Relaxed point defects in Bi2O3 (P-421c)

Each is one defect in a periodic cell, named by the atoms that it adds and removes. Nearby atoms may have rearranged, and its site needn't be the most stable one. Unless it was free, the lattice is the bulk crystal's, which may come from another functional.

Sn in place of one Bi atom (Bi23O36Sn, charge +1), loosely relaxed in r2SCAN:
60
Lattice="0 7.8511 5.6365 7.8511 0 5.6365 7.8511 7.8511 -5.6365" pbc="T T T"
O 6.472 6.215 -2.515
O 9.106 9.53 -2.452
O 11.776 7.814 -2.337
Bi 5.977 8.175 -1.618
Bi 5.937 4.148 -1.406
Bi 9.772 11.563 -1.36
Bi 9.906 7.58 -1.32
O 7.857 11.818 -0.468
O 10.378 5.566 -0.28
O 1.926 2.105 0.35
O 5.645 5.267 0.393
O 4.12 7.792 0.417
O 11.728 7.881 0.448
O 10.041 10.428 0.44
Bi 11.945 9.803 1.328
Bi 7.692 5.836 1.444
Bi 3.739 5.945 1.431
Bi 11.598 5.989 1.436
Bi 4.165 9.709 1.353
Bi 8.003 9.892 1.403
Bi 7.705 13.685 1.375
Bi 4.113 1.815 1.524
Sn 0.291 2.296 1.524
Bi 11.591 13.789 1.517
O 14.299 9.14 1.951
O 7.852 11.792 2.344
O 8.001 3.936 2.389
O 6.117 1.48 2.477
O 1.682 6.497 2.501
O 9.613 6.503 2.496
O 6.148 9.383 2.601
O 9.546 14.244 2.579
O 9.188 9.477 3.145
O 6.639 6.249 3.247
O 11.896 7.95 3.21
O 3.953 7.806 3.32
Bi 9.701 11.519 4.148
Bi 5.92 4.171 4.206
Bi 10.011 7.65 4.247
Bi 13.844 12.115 4.188
Bi 5.785 0.323 4.278
Bi 9.599 3.502 4.255
Bi 2.067 7.609 4.294
Bi 5.798 8.144 4.311
O 4.855 2.351 5.021
O 7.687 3.446 5.247
O 13.183 10.187 5.249
O 7.836 11.703 5.166
O 5.086 10.155 5.306
O 10.321 5.497 5.402
O 2.511 5.565 5.427
O 10.094 10.273 5.865
O 13.479 13.337 5.866
O 5.612 5.218 6.015
O 4 7.797 6.163
Bi 7.673 5.957 7.04
Bi 8.083 9.923 6.967
O 7.933 4.084 8.002
O 9.249 9.454 8.712
O 6.505 6.335 8.761

Sn in place of one Bi atom (Bi47O72Sn, charge -1), relaxed in r2SCAN:
120
Lattice="-7.8511 7.8511 5.6365 -7.8511 -7.8511 5.6365 7.8511 7.8511 11.2731" pbc="T T T"
O -1.69 1.479 2.577
O 1.43 1.624 3.117
O -3.936 -0.005 3.339
Bi -1.88 4.108 4.143
Bi -5.824 -0.214 4.282
Bi -2.036 0.235 4.267
O -0.004 3.899 5.114
O -5.342 -2.253 5.363
O -2.511 2.265 5.39
O -5.362 5.586 5.382
O -5.569 -5.301 5.945
O -5.583 2.515 5.91
O 2.26 2.501 5.898
O -2.267 5.318 5.892
O -3.932 0 6.161
Sn -7.609 -5.955 7.038
Bi -8.046 -2.14 6.981
Bi -7.638 2.034 6.996
Bi 0.22 2.03 6.98
Bi -8.046 5.839 7.002
Bi -0.222 5.799 6.97
Bi -4.141 -1.895 7.095
Bi -3.715 1.885 7.109
Bi -4.133 5.949 7.099
O -7.826 -4.023 7.917
O -7.849 3.92 7.941
O 0.002 3.917 7.927
O -6.181 -1.431 8.18
O -9.512 1.411 8.187
O -1.657 1.411 8.192
O -6.174 6.376 8.229
O 1.648 6.435 8.177
O -9.259 -1.696 8.718
O -6.433 1.653 8.726
O 1.419 1.66 8.72
O -9.266 6.195 8.726
O -1.417 6.175 8.713
O -11.768 -0.011 8.967
O -3.926 -0.012 8.976
O -3.921 7.83 8.977
Bi -5.991 -4.183 9.753
Bi -5.955 3.71 9.812
Bi 1.895 3.713 9.803
Bi -9.735 4.128 9.804
Bi -1.893 4.126 9.806
Bi -13.672 -0.2 9.924
Bi -5.822 -0.236 9.915
Bi -9.878 0.185 9.906
Bi -2.036 0.204 9.918
Bi -5.817 7.637 9.923
Bi 2.044 7.636 9.911
Bi -2.03 8.05 9.911
O 0.002 3.92 10.737
O -7.847 3.918 10.755
O -5.355 -2.275 10.996
O -10.343 2.246 10.998
O -2.507 2.253 11.003
O -5.342 5.557 11.033
O 2.506 5.582 11.007
O -2.506 10.104 11.004
O -5.584 2.502 11.546
O 2.274 2.515 11.533
O -10.113 5.318 11.545
O -2.269 5.324 11.538
O -11.779 -0.009 11.789
O -3.927 -0.012 11.786
O -3.919 7.84 11.798
O 3.917 7.853 11.8
Bi -7.632 2.026 12.626
Bi 0.219 2.031 12.621
Bi -8.067 5.804 12.624
Bi -0.211 5.818 12.611
Bi 0.2 9.883 12.636
Bi -4.157 -1.905 12.725
Bi -11.573 1.891 12.72
Bi -3.708 1.874 12.74
Bi -4.137 5.95 12.746
Bi 3.71 5.963 12.744
Bi -3.722 9.739 12.729
Bi 4.137 9.762 12.719
O 0.001 3.927 13.542
O -7.847 3.918 13.57
O -0.007 11.778 13.571
O -9.494 1.407 13.83
O -1.65 1.411 13.81
O -6.193 6.438 13.822
O 1.653 6.454 13.808
O -1.676 9.283 13.839
O 1.431 1.663 14.343
O -1.42 6.214 14.333
O -6.426 1.661 14.359
O -9.268 6.182 14.357
O 1.401 9.517 14.371
O -3.925 -0.02 14.596
O -3.933 7.849 14.617
Bi -9.745 4.129 15.448
Bi -1.895 4.146 15.417
Bi -5.958 3.704 15.459
Bi 1.888 3.698 15.476
Bi 1.887 11.567 15.451
Bi -1.894 12.005 15.456
Bi -2.034 0.247 15.575
Bi -5.823 7.636 15.556
Bi -2.04 8.066 15.556
O -7.857 3.922 16.387
O -0.016 3.959 16.359
O -0.003 11.773 16.389
O -2.692 2.285 16.517
O -5.356 5.589 16.649
O -2.508 10.117 16.65
O -5.629 2.512 17.201
O -10.122 5.328 17.179
O -2.287 5.324 17.165
O -2.264 13.202 17.188
O -3.932 7.85 17.428
Bi -8.069 5.823 18.273
Bi -4.142 5.96 18.377
Bi -3.711 9.738 18.378
O -6.196 6.434 19.459
O -9.258 6.195 20.007

Sn in place of one Bi atom (Bi47O72Sn, atomic moments summing to 0.7 μB), relaxed in r2SCAN:
120
Lattice="-7.8511 7.8511 5.6365 -7.8511 -7.8511 5.6365 7.8511 7.8511 11.2731" pbc="T T T"
O -1.573 1.389 2.357
O 1.396 1.635 3.101
O -3.889 0.01 3.287
Bi -1.974 0.233 4.169
Bi -1.883 4.143 4.155
Bi -5.777 -0.225 4.265
O -0.005 3.915 5.124
O -2.513 2.249 5.302
O -5.382 -2.313 5.383
O -5.361 5.553 5.377
O -5.596 2.475 5.889
O 2.259 2.503 5.912
O -2.278 5.315 5.896
O -5.743 -5.462 5.971
O -3.891 -0.035 6.113
Bi -8.053 -2.066 7.003
Bi -3.698 1.862 7.048
Bi -7.648 2.024 6.989
Bi 0.213 2.022 6.988
Bi -8.053 5.809 6.971
Bi -0.224 5.798 6.988
Sn -7.579 -5.777 7.085
Bi -4.142 -1.908 7.083
Bi -4.149 5.923 7.101
O -7.85 3.915 7.929
O -0.007 3.909 7.938
O -7.811 -3.94 7.951
O -6.197 -1.402 8.159
O -9.526 1.423 8.197
O -1.663 1.403 8.173
O -6.186 6.397 8.198
O 1.647 6.416 8.171
O -9.246 -1.653 8.731
O 1.41 1.64 8.722
O -6.437 1.656 8.717
O -9.269 6.167 8.704
O -1.43 6.175 8.721
O -3.935 -0.007 8.949
O -11.787 -0.022 8.977
O -3.935 7.835 8.975
Bi -5.97 -4.147 9.811
Bi -5.973 3.695 9.807
Bi 1.884 3.694 9.804
Bi -9.755 4.121 9.803
Bi -1.897 4.124 9.821
Bi -13.683 -0.242 9.927
Bi -5.824 -0.218 9.901
Bi -9.903 0.215 9.922
Bi -2.049 0.201 9.903
Bi -5.829 7.616 9.918
Bi 2.034 7.611 9.904
Bi -2.044 8.044 9.921
O -7.868 3.895 10.753
O -0.004 3.907 10.761
O -5.357 -2.272 10.989
O -2.519 2.248 11.002
O -10.452 2.26 10.992
O -5.352 5.564 11.016
O 2.502 5.564 10.995
O -2.517 10.096 11.01
O -5.605 2.489 11.542
O 2.26 2.496 11.537
O -10.119 5.33 11.53
O -2.261 5.326 11.557
O -11.78 -0.037 11.801
O -3.933 -0.019 11.771
O -3.929 7.832 11.792
O 3.891 7.837 11.761
Bi -7.638 2.024 12.625
Bi 0.207 2.025 12.614
Bi -8.076 5.799 12.625
Bi -0.201 5.805 12.639
Bi 0.179 9.866 12.636
Bi -4.151 -1.907 12.726
Bi -3.717 1.86 12.739
Bi -4.147 5.943 12.74
Bi 3.714 5.946 12.72
Bi -3.725 9.724 12.74
Bi 4.105 9.751 12.658
Bi -11.581 1.838 12.769
O -7.854 3.911 13.573
O 0.023 3.912 13.59
O -0.021 11.76 13.574
O -9.546 1.403 13.816
O -1.667 1.394 13.793
O -6.199 6.415 13.824
O 1.684 6.422 13.813
O -1.683 9.27 13.847
O 1.41 1.622 14.343
O -6.449 1.646 14.364
O -9.281 6.17 14.354
O -1.376 6.198 14.381
O 1.395 9.485 14.361
O -3.932 -0.05 14.577
O -3.931 7.825 14.614
Bi -9.752 4.123 15.448
Bi -1.929 4.136 15.434
Bi 1.876 11.538 15.439
Bi -1.9 11.983 15.441
Bi 1.812 3.628 15.489
Bi -5.97 3.697 15.454
Bi -2.049 0.224 15.55
Bi -5.824 7.619 15.555
Bi -2.045 8.057 15.569
O -2.759 2.266 16.448
O -0.085 3.752 16.433
O -7.863 3.908 16.391
O -0.01 11.755 16.386
O -5.349 5.57 16.644
O -2.522 10.109 16.65
O -5.636 2.511 17.217
O -10.124 5.323 17.179
O -2.282 5.293 17.193
O -2.261 13.196 17.167
O -3.934 7.838 17.433
Bi -8.075 5.804 18.269
Bi -4.149 5.947 18.379
Bi -3.726 9.731 18.378
O -6.197 6.401 19.462
O -9.264 6.182 20.005

Sn in place of one Bi atom (Bi23O36Sn, charge +1), loosely relaxed in HSE06:
60
Lattice="0 7.8511 5.6365 7.8511 0 5.6365 7.8511 7.8511 -5.6365" pbc="T T T"
O 6.486 6.22 -2.495
O 9.103 9.54 -2.448
O 11.769 7.814 -2.335
Bi 5.99 8.186 -1.653
Bi 5.936 4.157 -1.37
Bi 9.899 7.574 -1.351
Bi 9.76 11.551 -1.355
O 7.86 11.821 -0.475
O 10.376 5.579 -0.3
O 1.899 2.117 0.364
O 5.641 5.257 0.413
O 4.11 7.795 0.425
O 11.717 7.885 0.447
O 10.052 10.436 0.443
Bi 4.193 9.705 1.329
Bi 11.949 9.799 1.308
Bi 3.722 5.954 1.41
Bi 11.575 5.994 1.407
Bi 8.02 9.894 1.425
Bi 7.684 13.671 1.395
Bi 4.132 1.806 1.509
Sn 0.293 2.307 1.536
Bi 7.673 5.829 1.477
Bi 11.571 13.791 1.49
O 14.321 9.16 1.956
O 7.848 11.786 2.345
O 8.008 3.933 2.387
O 6.112 1.457 2.461
O 1.676 6.515 2.489
O 9.609 6.515 2.486
O 6.157 9.347 2.576
O 9.543 14.257 2.552
O 11.909 7.953 3.212
O 9.198 9.481 3.155
O 6.634 6.241 3.26
O 3.952 7.808 3.328
Bi 5.914 4.177 4.24
Bi 10.028 7.641 4.225
Bi 9.693 11.511 4.168
Bi 13.849 12.118 4.208
Bi 5.773 0.325 4.255
Bi 9.578 3.486 4.276
Bi 2.076 7.599 4.273
Bi 5.791 8.15 4.293
O 4.874 2.347 5.028
O 7.671 3.428 5.249
O 13.186 10.188 5.236
O 7.831 11.69 5.168
O 5.097 10.15 5.303
O 10.335 5.505 5.387
O 2.533 5.564 5.393
O 10.097 10.301 5.888
O 13.471 13.306 5.889
O 5.609 5.217 6.028
O 4.003 7.796 6.17
Bi 8.108 9.931 6.977
Bi 7.659 5.962 7.069
O 7.935 4.094 7.989
O 9.248 9.463 8.725
O 6.514 6.331 8.783

Sn in place of one Bi atom (Bi23O36Sn, atomic moments summing to 0.7 μB), relaxed in HSE06:
60
Lattice="0 7.8511 5.6365 7.8511 0 5.6365 7.8511 7.8511 -5.6365" pbc="T T T"
O 6.47 6.209 -2.514
O 9.242 9.496 -2.496
O 11.786 7.81 -2.313
Bi 5.891 8.139 -1.485
Bi 5.944 4.164 -1.409
Bi 9.903 7.604 -1.369
Bi 9.735 11.543 -1.425
O 7.851 11.778 -0.514
O 10.364 5.563 -0.266
O 5.323 10.151 -0.333
O 5.61 5.305 0.344
O 10.082 10.399 0.349
O 2.098 2.404 0.357
O 3.974 7.839 0.5
O 11.749 7.865 0.497
Bi 7.651 5.83 1.404
Bi 3.7 5.974 1.447
Bi 11.566 5.975 1.43
Bi 4.158 9.738 1.392
Bi 11.985 9.77 1.371
Bi 8.054 9.901 1.385
Bi 7.656 13.686 1.389
Bi 11.556 13.797 1.447
Bi 4.142 1.847 1.483
Sn 0.296 2.103 1.478
O 7.931 3.943 2.309
O 14.151 9.258 2.347
O 7.847 11.783 2.305
O 6.161 1.419 2.499
O 1.667 6.469 2.518
O 9.566 6.477 2.509
O 6.169 9.296 2.549
O 9.526 14.245 2.563
O 9.238 9.502 3.112
O 6.537 6.227 3.158
O 3.929 7.825 3.345
O 11.834 7.896 3.302
Bi 9.67 3.628 4.248
Bi 5.937 4.174 4.188
Bi 9.945 7.646 4.243
Bi 9.715 11.544 4.174
Bi 13.834 12.059 4.184
Bi 5.811 0.264 4.264
Bi 2.038 7.622 4.27
Bi 5.799 8.114 4.27
O 7.772 3.756 5.14
O 7.836 11.738 5.122
O 5.116 2.289 5.175
O 5.218 10.137 5.332
O 2.5 5.582 5.371
O 10.339 5.551 5.394
O 10.105 10.334 5.889
O 13.452 13.242 5.891
O 5.578 5.279 5.95
O 3.937 7.831 6.167
Bi 7.663 5.812 7.031
Bi 8.095 9.91 6.997
O 7.92 3.942 7.946
O 9.276 9.501 8.718
O 6.503 6.227 8.754

Sn in place of one Bi atom (Bi23O36Sn, charge -1), loosely relaxed in HSE06:
60
Lattice="0 7.8511 5.6365 7.8511 0 5.6365 7.8511 7.8511 -5.6365" pbc="T T T"
O 6.455 6.209 -2.534
O 9.287 9.491 -2.504
O 11.791 7.816 -2.301
Bi 5.969 4.156 -1.452
Bi 9.706 11.512 -1.48
Bi 9.904 7.644 -1.378
Bi 5.815 8.114 -1.394
O 7.838 11.754 -0.532
O 5.328 10.126 -0.263
O 10.361 5.562 -0.246
O 2.297 2.579 0.334
O 5.589 5.314 0.286
O 10.078 10.379 0.3
O 3.913 7.862 0.541
O 11.786 7.851 0.536
Sn 0.265 1.911 1.418
Bi 4.149 1.894 1.441
Bi 7.633 5.819 1.352
Bi 11.565 5.962 1.446
Bi 4.14 9.749 1.45
Bi 12.006 9.76 1.406
Bi 8.074 9.908 1.368
Bi 7.641 13.696 1.375
Bi 11.543 13.815 1.431
Bi 3.696 5.976 1.451
O 7.859 3.934 2.263
O 7.851 11.787 2.287
O 6.222 1.408 2.54
O 1.676 6.433 2.533
O 9.512 6.472 2.519
O 6.176 9.285 2.558
O 14.014 9.316 2.553
O 9.521 14.256 2.572
O 6.446 6.216 3.07
O 9.258 9.524 3.096
O 3.931 7.839 3.352
O 11.769 7.856 3.354
Bi 9.746 3.697 4.234
Bi 5.966 4.157 4.17
Bi 9.745 11.566 4.187
Bi 13.822 12.011 4.174
Bi 5.827 0.245 4.274
Bi 2.027 7.627 4.269
Bi 9.88 7.639 4.253
Bi 5.814 8.077 4.259
O 7.844 3.965 5.078
O 7.855 11.783 5.092
O 5.173 2.28 5.225
O 2.471 5.595 5.377
O 10.355 5.609 5.366
O 5.344 10.118 5.355
O 5.571 5.311 5.911
O 10.121 10.375 5.905
O 13.439 13.191 5.915
O 3.911 7.859 6.159
Bi 7.655 5.711 7.025
Bi 8.086 9.888 7.015
O 7.884 3.831 7.915
O 9.3 9.523 8.715
O 6.496 6.169 8.764
